Relaxed surfaces of Pr6ZnN4 (Cmcm)

Miller indices refer to the conventional cell with roughly a = 3.7 Å, b = 12.6 Å, c = 19.7 Å. A slab's termination, or an adsorbate's site, needn't be the most stable one. Unless it was free, the lattice is the bulk crystal's, which may come from another functional.

A (132) slab (32 N, 48 Pr and 8 Zn atoms, net moment 3.9 μB), relaxed in r2SCAN with the first 38 atoms held:
88
Lattice="8.3528 0 0 -3.3844 20.5972 0 0 0 26.257" pbc="T T F"
N 2.527 18.428 11.366
Pr -0.889 11.937 11.56
Pr 7.291 3.69 11.692
N 5.08 11.278 11.749
Zn 1.882 3.652 11.83
N 6.657 6.343 11.842
Pr 0.82 7.219 11.836
N 3.341 8.005 11.81
Pr 5.869 8.811 11.795
N 0.043 9.616 11.781
Pr 2.564 10.402 11.755
Zn 1.503 13.969 11.761
Pr 0 19.109 11.795
Pr 4.446 13.931 11.899
Pr 4.273 5.684 12.031
N -2.527 19.791 12.225
Pr -0.889 15.812 12.641
Pr 3.304 20.45 12.654
N 4.173 0.599 13.112
N 5.08 16.278 13.145
Pr 1.789 1.065 13.616
Pr 2.564 17.025 13.603
N 0.043 17.684 14.032
Pr 4.98 11.193 14.226
Pr 4.807 2.946 14.358
N 5.912 8.872 14.447
Pr 0.08 9.658 14.421
N 2.596 10.534 14.416
Zn -0.982 13.225 14.427
Zn 7.75 2.908 14.496
N 4.173 5.599 14.508
Pr 6.689 6.475 14.502
N 0.857 7.261 14.476
Pr 3.384 8.067 14.462
Pr -2.484 18.365 14.462
Pr 1.962 13.187 14.565
Pr 1.789 4.94 14.697
N 3.341 19.047 14.891
Pr 6.573 2.601 8.299
Pr -1.085 18.54 8.433
Pr 1.601 12.558 8.823
Pr 1.496 4.898 8.928
Pr -1.368 14.553 9.143
Zn 4 14.653 9.14
N 5.101 19.221 9.063
N -0.616 4.169 9.235
N 2.558 10.426 9.247
Pr 5.074 11.166 9.221
N -0.734 12.099 9.176
Pr 2.683 19.638 9.243
Zn 4.405 4.443 9.274
N 0.823 7.158 9.324
Pr 3.329 8.078 9.304
N 5.84 8.888 9.32
Pr -0.02 9.514 9.265
Pr 6.736 6.422 9.371
N -0.162 20.315 9.657
Pr 1.534 16.435 9.99
Pr 0.832 0.543 10.131
N 6.561 1.189 10.258
N -0.836 17.007 10.318
Pr 4.184 1.709 10.827
Pr 5.024 17.676 10.991
Pr 0.845 19.798 15.266
Pr 5.069 15.168 15.431
N -1.649 20.467 15.94
N 2.692 15.688 15.999
Pr 0.069 16.334 16.126
Pr 7.719 0.442 16.267
N -2.322 17.159 16.6
N 3.413 7.989 16.937
N 0.077 9.72 16.933
Pr 2.517 10.455 16.886
Pr 4.178 5.711 17.036
N 6.695 6.452 17.01
Pr 0.92 7.364 16.992
Pr 5.924 8.8 16.953
Zn 4.848 12.434 16.983
N 1.516 12.708 17.022
Pr 3.186 17.836 17.014
Zn 5.253 2.225 17.117
Pr 2.269 2.324 17.114
N 1.634 4.778 17.081
N 0.768 18.253 17.194
Pr -0.596 11.979 17.329
Pr -0.701 4.319 17.434
Pr -1.399 18.935 17.824
Pr 2.68 14.276 17.958

A (134) slab (40 N, 60 Pr and 10 Zn atoms, net moment 5.2 μB), relaxed in r2SCAN:
110
Lattice="8.3528 0 0 1.5841 22.7199 0 0 0 27.8333" pbc="T T F"
Pr 1.629 4.59 7.76
Pr 1.383 18.77 8.07
Pr 6.735 5.957 8.53
N 0.791 6.483 8.696
Pr 4.115 0.769 8.793
Zn 9.282 15.2 8.769
N 7.567 19.265 8.806
Pr 3.333 7.465 9.039
Pr 5.173 19.664 8.996
Pr 3.97 16.305 9.115
N 5.88 8.085 9.203
Pr 8.373 8.834 9.413
N 2.576 9.649 9.607
Pr 1.603 11.845 9.631
N 1.721 16.946 9.647
N 2.254 20.248 9.644
Pr 5.124 10.391 9.816
Pr 7.389 2.746 9.972
N 7.625 11.184 9.979
N 5.212 2.079 10.128
Zn 1.942 2.398 10.073
Pr 8.239 20.932 10.282
N 5.644 21.627 10.33
Pr 7.017 13.63 10.44
Pr 7.497 17.4 10.434
Zn 4.012 13.631 10.506
N 4.98 17.996 10.742
Pr 4.28 4.267 10.816
N 6.684 5.046 10.761
Pr 3.293 21.953 11.074
Pr 0.853 5.881 11.216
N 3.341 6.719 11.335
Pr 2.494 18.552 11.474
Pr 5.879 7.403 11.644
Pr 1.605 15.171 11.685
N 8.413 8.217 11.763
N 8.262 19.196 12.036
Pr 2.584 9.014 12.088
N 5.104 9.832 12.182
N 7.529 15.507 12.222
Pr 4.836 1.077 12.302
Pr 7.542 10.523 12.336
Zn 7.85 0.997 12.395
Pr 5.719 19.683 12.607
Zn 1.605 12.335 12.712
Pr 5.04 16.144 12.796
Pr 4.481 12.285 13.101
N 3.281 20.401 13.097
Pr 1.761 2.878 13.205
N 4.189 3.55 13.169
N 2.537 16.725 13.403
Pr 6.688 4.427 13.485
N 0.847 5.195 13.695
Pr 9.223 20.759 13.741
Pr 3.384 5.964 13.917
Pr 8.353 17.324 13.917
N 5.922 6.733 14.139
Pr 7.482 13.888 14.092
Pr 8.434 7.501 14.349
N 5.816 17.923 14.43
Pr 5.007 9.05 14.628
N 2.58 8.378 14.664
N 5.072 14.247 14.737
Pr 3.872 22.363 14.732
Pr 3.313 18.504 15.037
Zn 6.748 22.313 15.121
Pr 2.634 14.965 15.226
Zn 7.271 10.93 15.438
Pr 7.579 1.405 15.497
Pr 1.933 10.851 15.531
N 9.177 19.141 15.612
N 1.665 2.096 15.652
Pr 4.185 2.914 15.745
N 8.444 15.452 15.797
N 6.709 3.711 16.07
Pr 6.748 19.477 16.148
Pr 0.89 4.525 16.189
Pr 5.859 16.096 16.359
N 3.428 5.208 16.499
Pr 5.916 6.047 16.618
Pr 5.06 12.695 16.759
Pr 2.489 7.661 17.018
N 8.438 6.882 17.072
N 3.373 16.651 17.092
Zn 4.341 21.017 17.327
Pr 9.209 17.248 17.399
Pr 9.689 21.017 17.394
N 2.708 13.021 17.503
Pr 8.467 13.716 17.551
N 1.557 9.849 17.705
Zn 4.827 9.53 17.76
N 7.496 0.744 17.854
Pr 7.733 9.182 17.862
Pr 1.645 1.537 18.018
Pr 5.165 0.083 18.202
N 4.193 2.279 18.226
N 6.099 14.4 18.189
N 6.632 17.702 18.187
Pr 6.749 3.094 18.421
N 0.889 3.843 18.63
Pr 4.382 18.343 18.718
Pr 3.436 4.462 18.794
Pr 3.18 14.984 18.837
Pr 2.654 11.159 19.04
N 9.139 15.383 19.028
N 5.978 5.445 19.138
Zn 7.423 19.448 19.064
Pr 8.387 5.971 19.303
Pr 6.969 15.878 19.763
Pr 5.14 7.338 20.073

A (001) slab (8 N, 12 Pr and 2 Zn atoms, net moment 2 μB), relaxed in r2SCAN with the first 10 atoms held:
22
Lattice="3.7194 0 0 1.8597 6.2165 0 0 0 33.3876" pbc="T T F"
Pr 3.719 3.446 12.25
N 1.86 5.157 13.092
Pr 1.86 0.475 13.676
Zn 3.719 2.019 15.688
Pr 1.86 4.305 15.688
Pr 1.86 0.475 17.7
N 1.86 5.157 18.284
Pr 3.719 3.446 19.126
N 1.86 1.727 19.876
Pr 0 0 20.648
Pr 3.719 5.803 7.768
N 3.719 0.942 8.45
Pr 1.859 2.76 9.224
N 3.719 4.511 9.835
Pr 1.86 6.202 10.747
N 1.86 1.764 11.456
N 3.719 4.485 21.405
Pr 1.86 2.761 22.154
N 3.719 1.09 23.067
Pr 3.719 5.673 23.566
Pr 3.72 1.74 25.391
Zn 1.859 4.211 25.528

A (130) slab (32 N, 48 Pr and 8 Zn atoms, net moment 3.8 μB), relaxed in r2SCAN with the first 36 atoms held:
88
Lattice="8.3528 0 0 0 19.8393 0 0 0 26.7034" pbc="T T F"
N 2.596 12.284 11.26
N 2.596 17.475 11.26
Pr 0.08 11.442 11.501
Pr 0.08 18.317 11.501
N 5.912 10.691 11.737
N 5.912 19.067 11.737
Pr 3.384 0 11.968
Pr 3.384 9.92 11.968
N 0.857 0.772 12.198
N 0.857 9.148 12.198
Pr 6.689 1.522 12.434
Pr 6.689 8.398 12.434
N 4.173 2.364 12.675
N 4.173 7.555 12.675
Pr 1.789 2.948 13.035
Pr 1.789 6.971 13.035
Pr 4.807 4.96 13.244
Zn 4.887 14.879 13.316
Zn 7.75 4.96 13.387
Pr 7.831 14.879 13.459
Pr 2.495 12.868 13.669
Pr 2.495 16.891 13.669
N 0.112 12.284 14.028
N 0.112 17.475 14.028
Pr 5.949 11.442 14.269
Pr 5.949 18.317 14.269
N 3.428 10.691 14.505
N 3.428 19.067 14.505
Pr 0.9 0 14.736
Pr 0.9 9.92 14.736
N 6.726 0.772 14.966
N 6.726 9.148 14.966
Pr 4.204 1.522 15.202
Pr 4.204 8.398 15.202
N 1.689 2.364 15.443
N 1.689 7.555 15.443
Zn 1.458 14.879 7.871
Pr 4.549 14.879 7.984
Pr 7.43 12.701 8.063
Pr 7.43 17.058 8.063
N 5.143 12.352 8.633
N 5.143 17.407 8.633
Pr 2.619 11.515 8.903
Pr 2.619 18.244 8.903
N 0.042 10.734 9.1
N 0.042 19.025 9.1
Pr 5.855 9.941 9.368
Pr 5.855 19.818 9.368
N 3.355 0.649 9.59
N 3.355 9.271 9.59
Pr 0.77 1.434 9.761
Pr 0.77 8.485 9.761
N 6.647 2.322 10.067
N 6.647 7.598 10.067
Pr 4.27 2.881 10.223
Pr 4.27 7.039 10.223
Zn 7.424 14.879 10.24
Pr 7.309 4.96 10.384
Zn 1.9 4.96 10.604
Pr 1.995 14.879 10.69
Pr 5.049 12.945 10.982
Pr 5.049 16.814 10.982
Pr 7.588 3.026 15.722
Pr 7.588 6.894 15.722
Pr 2.29 4.96 16.014
Zn 2.384 14.879 16.099
Pr 5.329 14.879 16.319
Zn 5.213 4.96 16.463
Pr 0.015 12.8 16.481
Pr 0.015 16.959 16.481
N 5.99 12.242 16.637
N 5.99 17.517 16.637
Pr 3.515 11.354 16.942
Pr 3.515 18.405 16.942
N 0.93 10.569 17.113
N 0.93 19.19 17.113
Pr 6.783 0.021 17.336
Pr 6.783 9.899 17.336
N 4.242 0.814 17.603
N 4.242 9.106 17.603
Pr 1.665 1.595 17.8
Pr 1.665 8.325 17.8
N 7.494 2.432 18.07
N 7.494 7.487 18.07
Pr 5.207 2.781 18.64
Pr 5.207 7.138 18.64
Pr 8.088 4.96 18.719
Zn 2.826 4.96 18.833

A (013) slab (32 N, 48 Pr and 8 Zn atoms, net moment 5 μB), relaxed in r2SCAN with the first 40 atoms held:
88
Lattice="3.7194 0 0 0 42.2468 0 0 0 27.1716" pbc="T T F"
Zn 1.86 0.283 11.615
Pr 0 21.312 11.564
Pr 0 25.638 11.587
N 1.86 27.267 11.792
Pr 0 29.174 11.852
Pr 1.86 5.353 12.033
N 1.86 31.043 11.997
Pr 1.86 11.807 12.126
Pr 0 14.968 12.084
Pr 0 32.93 12.126
Pr 0 8.646 12.169
Pr 1.86 18.261 12.22
N 1.86 34.817 12.256
Pr 0 36.687 12.4
N 1.86 38.594 12.461
Zn 1.86 23.33 12.638
Pr 0 2.302 12.688
Pr 0 40.222 12.665
N 0 19.341 13.456
N 0 12.969 13.619
N 1.86 16.133 13.553
N 1.86 9.761 13.716
Zn 0 5.772 14.534
Pr 1.86 26.8 14.483
Pr 1.86 31.127 14.506
N 0 32.755 14.711
Pr 1.86 34.662 14.771
N 0 36.531 14.916
Pr 0 10.841 14.952
Pr 0 17.295 15.045
Pr 1.86 20.456 15.003
Pr 1.86 38.419 15.045
Pr 1.86 14.134 15.088
Pr 0 23.749 15.139
N 0 40.306 15.175
Pr 1.86 42.175 15.32
N 0 1.835 15.38
Pr 1.86 3.464 15.585
Pr 1.86 7.79 15.608
Zn 0 28.819 15.557
Zn 0 36.937 8.192
Pr 1.86 20.352 8.578
Pr 1.86 15.853 8.811
N 0 21.881 8.969
Pr 1.86 23.793 8.965
Pr 0 41.776 9.093
Pr 0 12.824 9.247
N 0 25.518 9.239
Pr 0 6.379 9.266
Pr 1.86 9.594 9.281
Pr 1.86 27.496 9.266
N 0 29.269 9.495
Pr 1.86 31.122 9.539
N 0 33.028 9.634
Pr 1.86 2.923 9.677
Zn 0 18.006 9.714
Pr 1.86 34.626 9.667
Pr 1.86 38.614 9.967
N 1.86 40.937 10.319
N 0 1.357 10.409
N 1.86 13.864 10.472
N 1.86 7.451 10.602
N 0 10.635 10.612
N 0 4.402 10.711
N 1.86 24.7 16.461
N 1.86 18.467 16.56
N 0 21.651 16.57
N 0 15.238 16.699
N 1.86 27.745 16.763
N 0 30.411 16.852
Pr 0 32.735 17.205
Zn 1.86 11.096 17.458
Pr 0 26.179 17.494
Pr 0 36.722 17.505
N 1.86 38.321 17.538
Pr 0 40.227 17.632
N 1.86 42.08 17.676
Pr 0 1.606 17.906
N 1.86 3.584 17.932
Pr 1.86 16.278 17.924
Pr 0 19.508 17.891
Pr 1.86 22.723 17.906
Pr 1.86 29.573 18.078
Pr 0 5.309 18.206
N 1.86 7.221 18.203
Pr 0 13.249 18.361
Pr 0 8.75 18.594
Zn 1.86 34.412 18.979

A (001) slab (16 N, 24 Pr and 4 Zn atoms, net moment 2.5 μB), relaxed in r2SCAN:
44
Lattice="3.7194 0 0 0 12.4329 0 0 0 35.3993" pbc="T T F"
Zn 1.86 8.434 8.038
Pr 0 10.729 7.975
Pr 1.86 0.573 9.821
Pr 0 6.544 9.753
N 0 11.442 10.292
N 1.86 5.135 10.544
Pr 1.86 9.607 11.164
Pr 0 3.474 11.339
N 1.86 1.708 11.944
N 0 7.889 11.896
Pr 0 12.394 12.725
Pr 1.86 6.24 12.761
N 0 4.449 13.53
N 1.86 10.67 13.47
Pr 0 8.982 14.232
Pr 1.86 2.721 14.308
N 0 1.03 15.098
N 1.86 7.267 15.117
Pr 0 5.727 15.7
Pr 1.86 11.917 15.671
Pr 0 1.885 17.706
Zn 1.86 4.178 17.703
Pr 1.86 8.101 17.693
Zn 0 10.395 17.697
Pr 0 5.7 19.729
Pr 1.86 11.943 19.699
N 0 1.05 20.282
N 1.86 7.247 20.301
Pr 0 8.937 21.091
Pr 1.86 2.766 21.168
N 0 4.454 21.929
N 1.86 10.666 21.87
Pr 0 0.023 22.638
Pr 1.86 6.177 22.675
N 1.86 1.673 23.503
N 0 7.924 23.455
Pr 1.86 9.69 24.06
Pr 0 3.391 24.235
N 0 11.351 24.855
N 1.86 5.226 25.107
Pr 1.86 0.328 25.646
Pr 0 6.79 25.579
Zn 0 2.218 27.361
Pr 1.86 4.513 27.424

A (131) slab (32 N, 48 Pr and 8 Zn atoms, net moment 3.3 μB), relaxed in r2SCAN with the first 32 atoms held:
88
Lattice="8.3528 0 0 2.4842 20.0315 0 0 0 27.3401" pbc="T T F"
N 3.428 17.769 11.651
Pr 9.253 18.501 11.986
N 6.726 19.234 12.321
Zn 2.403 13.403 12.636
Pr 8.364 11.362 12.707
Pr 4.204 19.944 12.658
Pr 5.346 13.383 12.778
N 7.557 0.714 13.013
N 5.98 10.734 12.982
Pr 3.464 9.866 13.105
N 9.296 9.091 13.235
Pr 8.364 15.346 13.263
Pr 5.173 1.242 13.45
Pr 6.769 8.294 13.356
N 4.241 7.498 13.478
Pr 1.72 6.723 13.608
N 7.557 5.855 13.731
N 5.98 15.875 13.7
Pr 8.191 3.206 13.935
Pr 5.173 5.227 14.006
Zn 2.782 3.186 14.077
Pr 3.464 16.676 14.055
N 9.296 17.386 14.392
Pr 6.769 18.119 14.727
N 4.241 18.851 15.062
Pr 5.88 10.979 15.449
Zn 8.271 13.02 15.377
Pr 10.073 19.562 15.4
Pr 2.862 13.001 15.519
N 3.496 10.351 15.724
N 5.073 0.331 15.755
Pr 9.333 9.484 15.846
Pr 4.803 16.299 7.796
N 2.707 16.864 8.484
Pr 8.548 17.434 8.686
N 5.833 18.075 9.022
Pr 3.407 18.94 9.437
N 9.145 19.504 9.72
Zn 4.939 13.781 9.829
Pr 2.511 11.604 9.912
Pr 4.175 0.174 10.03
Pr 7.874 13.682 9.976
N 8.55 11.175 10.322
N 1.694 1.165 10.499
Pr 5.97 10.256 10.504
N 3.453 9.502 10.618
Pr 2.545 15.668 10.552
Pr 7.63 1.593 10.693
Pr 9.25 8.662 10.763
N 8.473 16.243 10.774
N 6.742 7.973 10.9
Pr 4.152 7.16 10.984
Pr 2.35 3.554 11.086
Pr 7.657 5.684 11.233
N 1.672 6.3 11.162
Zn 5.292 3.585 11.337
Pr 5.954 16.972 11.331
N 6.81 8.654 16.047
Pr 2.621 0.942 16.123
Pr 4.281 7.884 16.05
Pr 5.878 15.037 16.136
Pr 7.589 6.264 16.309
N 1.741 7.112 16.309
N 3.489 15.697 16.275
N 5.062 5.448 16.55
Pr 5.674 2.81 16.695
Pr 2.618 4.766 16.673
Pr 9.427 16.372 16.715
N 6.748 17.194 17.011
Zn 8.595 2.758 17.102
Pr 4.291 17.796 17.332
N 10.089 18.561 17.692
Zn 5.756 12.474 18.03
Pr 7.545 19.263 17.99
Pr 3.431 10.482 18.185
N 9.325 9.908 18.315
Pr 8.663 12.135 18.348
N 2.517 0.084 18.377
N 4.299 8.223 18.529
Pr 6.829 8.927 18.472
Pr 1.802 7.503 18.689
N 7.602 6.625 18.819
Pr 5.034 5.869 18.926
Pr 0.214 0.322 18.981
N 2.513 5.03 19.075
Pr 3.104 2.419 19.374
Zn 6.176 2.431 19.499
Pr 8.576 4.584 19.589

A (112) slab (32 N, 48 Pr and 8 Zn atoms, net moment 2.1 μB), relaxed in r2SCAN with the first 34 atoms held:
88
Lattice="6.4887 0 0 2.132 21.0805 0 0 0 28.5593" pbc="T T F"
Pr 7.476 16.453 11.942
N 4.301 8.174 12.084
N 6.438 0.918 12.219
Zn 3.488 3.659 12.266
Pr 4.658 14.189 12.295
Pr 3.301 10.434 12.577
N 5.367 20.167 12.605
Pr 2.122 7.032 13.043
N 2.188 18.38 13.015
Pr 0.765 3.278 13.326
Zn 1.934 13.808 13.355
N 5.474 16.549 13.402
N 1.122 9.292 13.537
Pr 4.435 1.014 13.679
Pr 6.41 11.462 13.935
N 6.438 5.803 13.974
Pr 3.188 20.437 14.072
Pr 5.423 8.131 14.487
Pr 6.489 18.671 14.487
Pr 3.301 16.905 14.902
Pr 4.435 4.8 15.039
N 4.408 10.459 15.001
Pr 6.41 15.248 15.295
N 3.235 6.97 15.437
Zn 2.422 2.454 15.619
Pr 3.592 12.984 15.648
N 7.504 20.794 15.572
Pr 2.235 9.229 15.931
N 4.301 18.963 15.959
Pr 1.056 5.828 16.397
N 7.61 17.175 16.369
Pr 6.188 2.073 16.679
Zn 7.357 12.603 16.708
N 4.408 15.344 16.756
Pr 0.123 0.157 7.974
Pr 7.346 10.754 7.957
Pr 6.533 7.321 8.344
Pr 5.513 19.279 8.404
N 6.414 12.777 8.587
Pr 2.151 17.632 8.585
Pr 5.933 15.125 8.658
N 5.542 9.51 8.867
Zn 4.569 5.097 8.971
N 4.584 0.087 9.217
N 0.879 1.973 9.155
Pr 4.401 11.711 9.456
N 3.315 19.639 9.534
Pr 1.706 4.234 9.691
Pr 3.241 8.254 9.784
Zn 3.11 15.092 9.856
N 6.63 17.8 9.924
N 2.136 10.552 10.019
Pr 5.335 2.203 10.316
N 1.015 7.085 10.439
Pr 7.551 12.769 10.704
Pr 2.075 0.583 10.837
Pr 6.517 9.353 11.19
Pr 7.586 19.848 11.196
N 5.423 11.703 11.63
Pr 4.38 18.059 11.6
Pr 5.547 5.986 11.672
N 6.564 8.073 16.933
Pr 5.546 20.958 17.123
Pr 2.171 19.276 17.348
N 5.356 4.601 17.43
Pr 5.304 10.358 17.353
Pr 4.333 6.909 17.797
Pr 5.387 17.456 17.777
N 3.931 12.333 17.89
Pr 2.198 15.743 18.031
N 4.681 1.547 18.446
Pr 3.309 3.49 18.393
N 1.893 5.687 18.702
Pr 5.426 14.017 18.739
N 3.395 9.14 18.757
Pr 1.097 7.945 19.141
N 3.041 17.788 19.23
N 6.316 19.437 19.223
Zn 1.342 1.087 19.275
Pr 2.512 11.395 19.292
N 6.683 16.064 19.365
Pr 6.488 4.681 19.59
N 5.579 6.832 19.954
Pr 4.988 0.426 20.29
Zn 5.943 11.189 20.354
Pr 4.222 19.411 20.445
Pr 7.508 17.728 20.575
Pr 4.42 8.557 20.83

A (025) slab (32 N, 48 Pr and 8 Zn atoms, net moment 3 μB), relaxed in r2SCAN with the first 34 atoms held:
88
Lattice="3.7194 0 0 1.8597 36.8742 0 0 0 28.7463" pbc="T T F"
N 1.86 15.341 12.015
Pr 3.719 17.237 12.226
Zn 1.86 11.35 12.547
N 1.86 19.089 12.518
N 3.719 34.612 12.547
N 3.719 0.943 12.704
Pr 3.719 20.96 12.797
N 1.86 4.103 12.89
N 3.719 7.308 13.046
Zn 1.86 30.57 13.047
N 1.86 22.831 13.075
Pr 3.719 24.683 13.368
N 1.86 26.579 13.579
Pr 3.719 28.186 13.912
Pr 1.86 35.591 13.865
Pr 1.86 1.988 14.261
Pr 3.719 32.498 14.277
Pr 3.719 5.143 14.469
Pr 1.86 8.298 14.677
Pr 1.86 14.663 14.661
Pr 1.86 18.974 15.027
Pr 3.719 11.569 15.073
N 3.719 20.581 15.36
Pr 1.86 22.477 15.571
N 3.719 2.978 15.892
Zn 3.719 16.59 15.891
N 3.719 24.329 15.863
N 1.86 6.183 16.049
Pr 1.86 26.2 16.142
N 3.719 9.343 16.234
N 1.86 12.548 16.391
N 3.719 28.071 16.42
Zn 3.719 35.81 16.392
Pr 1.86 29.923 16.712
Pr 1.86 31.488 8.018
Pr 1.86 4.198 8.144
Pr 3.719 34.754 8.122
Pr 1.86 8.694 8.246
Pr 3.719 1.14 8.335
N 3.719 10.169 8.783
Pr 1.86 12.088 8.975
Zn 3.719 6.277 9.207
N 3.719 32.573 9.279
N 3.719 13.749 9.423
N 1.86 29.703 9.454
N 1.86 35.745 9.492
N 1.86 2.088 9.627
Pr 1.86 15.708 9.563
N 3.719 17.466 9.896
Zn 3.719 25.264 9.899
Pr 1.86 19.329 10.063
N 3.719 21.163 10.323
Pr 1.86 22.793 10.481
Pr 1.86 27.498 10.698
Pr 3.719 30.461 10.702
Pr 1.86 33.679 10.977
Pr 3.719 36.8 11.118
Pr 3.719 3.072 11.347
Pr 3.719 9.412 11.29
Pr 1.86 6.345 11.709
Pr 3.719 13.678 11.8
N 3.719 31.764 17.082
Pr 1.86 3.951 17.24
Pr 1.86 33.442 17.193
N 3.719 17.93 17.494
Pr 3.719 0.87 17.641
Pr 3.719 7.239 17.608
Pr 1.86 10.382 17.786
Pr 3.719 13.639 17.838
Pr 3.719 20.213 17.877
Pr 1.86 16.786 18.447
Pr 3.719 24.309 18.46
N 1.86 25.893 18.609
Pr 3.719 27.802 18.87
N 1.86 29.624 19.053
N 1.86 14.452 19.247
N 1.86 8.286 19.35
N 3.719 11.549 19.445
Pr 3.719 31.405 19.436
N 1.86 33.41 19.566
Zn 1.86 21.871 19.658
Zn 3.719 4.099 19.752
Pr 3.719 35.07 19.985
N 3.719 0.14 20.154
Pr 3.719 9.28 20.591
Pr 1.86 12.679 20.624
Pr 1.86 1.626 20.664
Pr 1.86 6.187 20.841

A (014) slab (40 N, 60 Pr and 10 Zn atoms, net moment 5.3 μB), relaxed in r2SCAN with the first 36 atoms held:
110
Lattice="3.7194 0 0 0 53.5428 0 0 0 26.6668" pbc="T T F"
N 0 34.752 11.315
Pr 0 10.509 11.417
N 0 21.28 11.53
Pr 1.86 7.221 11.641
Pr 1.86 28.807 11.738
Zn 1.86 2.136 11.778
N 1.86 18.102 11.977
N 0 14.964 12.387
Pr 0 4.259 12.625
Zn 0 30.931 12.585
Pr 0 25.846 12.723
N 1.86 11.786 12.833
Pr 1.86 22.558 12.946
N 1.86 51.858 13.048
Pr 0 53.499 13.074
Pr 0 49.956 13.196
Pr 0 19.42 13.333
Pr 0 46.192 13.333
N 1.86 48.082 13.256
N 1.86 44.302 13.41
Pr 0 42.428 13.47
Pr 0 38.885 13.592
N 1.86 40.526 13.618
Pr 1.86 16.283 13.72
N 1.86 27.054 13.833
Pr 0 12.995 13.944
Pr 0 34.581 14.042
Zn 0 7.91 14.081
N 0 23.876 14.28
N 1.86 20.738 14.69
Pr 1.86 10.033 14.929
Zn 1.86 36.705 14.889
Pr 1.86 31.62 15.026
N 0 17.56 15.137
Pr 0 28.332 15.25
N 0 4.089 15.352
Zn 0 19.9 8.025
Pr 0 14.434 8.139
Pr 1.86 11.18 8.425
Pr 0 41.838 8.434
Pr 0 46.111 8.405
N 1.86 40.295 8.559
Pr 0 38.292 8.748
Pr 0 7.99 8.781
Pr 0 27.51 8.888
Pr 0 30.998 8.943
Pr 0 34.697 8.897
N 1.86 36.51 8.921
Zn 0 49.453 8.98
N 1.86 29.054 9.135
N 1.86 32.7 9.076
N 1.86 15.382 9.279
Pr 0 1.121 9.359
Pr 1.86 4.565 9.563
N 0 12.389 9.609
Pr 0 22.985 9.591
N 1.86 9.17 9.968
Zn 1.86 25.249 10.258
N 0 3.095 10.429
N 0 6.162 10.401
Pr 1.86 20.077 10.446
Pr 1.86 51.601 10.553
N 1.86 0.419 10.657
Pr 0 16.767 10.686
N 0 46.021 10.709
Pr 1.86 47.769 10.793
N 0 42.255 10.861
Pr 1.86 44.121 10.909
Pr 1.86 13.63 11.064
Pr 1.86 40.427 11.061
N 0 38.523 11.158
Pr 1.86 36.628 11.321
Pr 1.86 33.063 11.414
Pr 1.86 2.212 15.346
Pr 1.86 5.778 15.253
N 0 0.318 15.509
Pr 1.86 25.211 15.603
Pr 1.86 51.957 15.606
Pr 1.86 48.263 15.758
N 0 50.128 15.806
Pr 1.86 44.615 15.874
Pr 0 22.074 15.981
N 1.86 38.422 16.01
N 0 46.363 15.958
Pr 1.86 40.783 16.114
Pr 1.86 18.763 16.221
N 0 35.746 16.238
N 0 32.678 16.266
Zn 1.86 13.592 16.409
N 1.86 29.67 16.699
Pr 0 15.856 17.076
N 0 26.452 17.058
Pr 1.86 34.275 17.104
Pr 0 37.72 17.308
N 1.86 23.458 17.388
N 1.86 9.787 17.532
N 1.86 6.141 17.591
N 1.86 2.33 17.745
Pr 0 7.842 17.723
Zn 0 42.93 17.686
Pr 0 4.143 17.77
Pr 0 11.331 17.779
Pr 0 0.548 17.918
Pr 0 30.851 17.886
N 1.86 52.089 18.108
Pr 1.86 27.661 18.242
Pr 0 50.545 18.232
Pr 0 46.273 18.262
Pr 0 24.407 18.528
Zn 0 18.941 18.642

A (023) slab (24 N, 36 Pr and 6 Zn atoms, net moment 2.2 μB), relaxed in r2SCAN with the first 27 atoms held:
66
Lattice="3.7194 0 0 1.8597 27.2286 0 0 0 29.3489" pbc="T T F"
Pr 3.719 19.336 12.15
Pr 1.86 3.111 12.309
Pr 1.86 12.773 12.41
Pr 1.86 22.436 12.51
Pr 3.719 6.211 12.67
N 1.86 0.667 12.888
N 3.719 14.518 13.139
Pr 3.719 25.51 13.698
N 3.719 3.736 13.827
Pr 1.86 16.242 13.878
Pr 3.719 10.3 14.083
Zn 1.86 7.777 14.336
N 3.719 18.028 14.548
Pr 3.719 1.288 14.674
N 1.86 11.776 14.801
Zn 3.719 22.028 15.013
Pr 1.86 19.504 15.266
Pr 3.719 13.562 15.471
N 1.86 26.068 15.522
Pr 1.86 4.295 15.651
N 1.86 15.286 16.21
N 1.86 1.908 16.461
Pr 1.86 23.594 16.679
Pr 3.719 7.369 16.839
Pr 3.719 17.031 16.939
Pr 3.719 26.693 17.039
Pr 1.86 10.469 17.199
Pr 1.86 25.771 7.757
Pr 3.719 8.784 8.026
Pr 1.86 1.675 8.167
N 1.86 23.707 8.729
N 1.86 10.191 8.762
N 3.719 26.616 9.129
Pr 1.86 21.385 9.273
Pr 3.719 11.979 9.444
Pr 1.86 5.981 9.503
Zn 3.719 3.386 9.773
N 3.719 7.571 10.075
N 1.86 13.718 10.112
Zn 1.86 18.054 10.218
Pr 3.719 24.283 10.248
Pr 3.719 15.247 10.67
N 3.719 21.771 10.801
Pr 1.86 9.277 11.023
Pr 3.719 0.058 11.155
N 3.719 11.026 11.656
N 1.86 24.919 12.011
N 3.719 4.883 17.329
N 1.86 18.82 17.589
Pr 3.719 2.512 18.189
N 1.86 8.018 18.542
Pr 3.719 20.455 18.471
Pr 1.86 14.489 18.653
N 1.86 22.558 18.923
Pr 1.86 5.51 19.097
N 3.719 15.869 19.094
Zn 3.719 11.669 19.17
Zn 1.86 26.376 19.577
Pr 3.719 23.696 19.864
Pr 3.719 8.401 20.077
Pr 1.86 17.822 20.063
N 1.86 3.175 20.217
N 3.719 19.138 20.247
N 3.719 6.08 20.62
Pr 1.86 0.894 21.15
Pr 3.719 4.024 21.596
